Relaxed crystal structures

CaCu3Ru4O12 (Im-3), relaxed in PBEsol:
{"group": "Im-3", "cell": {"a": 7.358}, "sites": [["Ca", "2a", 0, 0, 0], ["Cu", "6b", 0, 0.5, 0.5], ["Ru", "8c", 0.25, 0.25, 0.25], ["O", "24g", 0, 0.1732, 0.3081]]}
